Relaxed surfaces of Pt2TlSi (Pmmn)

Miller indices refer to the conventional cell with roughly a = 3.9 Å, b = 5.5 Å, c = 7.0 Å. A slab's termination, or an adsorbate's site, needn't be the most stable one. Unless it was free, the lattice is the bulk crystal's, which may come from another functional.

A (103) slab (24 Pt, 12 Si and 12 Tl atoms), relaxed in PBEsol:
48
Lattice="5.4468 0 0 0 13.249 0 0 0 26.7617" pbc="T T F"
Tl 1.362 1.616 7.217
Si 4.085 5.99 7.632
Pt 0.016 4.089 7.825
Pt 2.708 4.089 7.825
Tl 1.362 11.715 9.045
Pt 0.024 7.15 9.128
Pt 2.699 7.15 9.128
Tl 4.085 9.747 9.231
Si 4.085 2.883 9.327
Si 1.362 5.184 9.444
Pt 0.008 0.974 9.812
Pt 2.715 0.974 9.812
Pt 0.003 3.942 11.071
Pt 2.72 3.942 11.071
Tl 1.362 8.625 11.157
Si 4.085 13.019 11.345
Si 1.362 1.962 11.504
Tl 4.085 6.448 11.483
Pt 2.726 11.078 11.718
Pt 5.444 11.078 11.718
Pt 0.002 0.741 13.128
Pt 2.721 0.741 13.128
Tl 1.362 5.356 13.239
Si 4.085 9.842 13.286
Tl 4.085 3.251 13.523
Si 1.362 12.013 13.476
Pt 2.725 7.866 13.634
Pt 5.445 7.866 13.634
Pt 0.002 10.778 15.043
Pt 2.721 10.778 15.043
Tl 1.362 2.158 15.279
Si 4.085 6.645 15.257
Si 1.362 8.837 15.416
Tl 4.085 13.23 15.604
Pt 2.727 4.665 15.691
Pt 5.443 4.665 15.691
Pt 2.731 7.632 16.949
Pt 5.439 7.632 16.949
Si 4.085 3.422 17.317
Si 1.362 5.723 17.434
Tl 1.362 12.109 17.531
Pt 2.748 1.456 17.633
Pt 5.423 1.456 17.633
Tl 4.085 10.14 17.717
Pt 2.739 4.517 18.937
Pt 5.431 4.517 18.937
Si 1.362 2.616 19.129
Tl 4.085 6.99 19.544
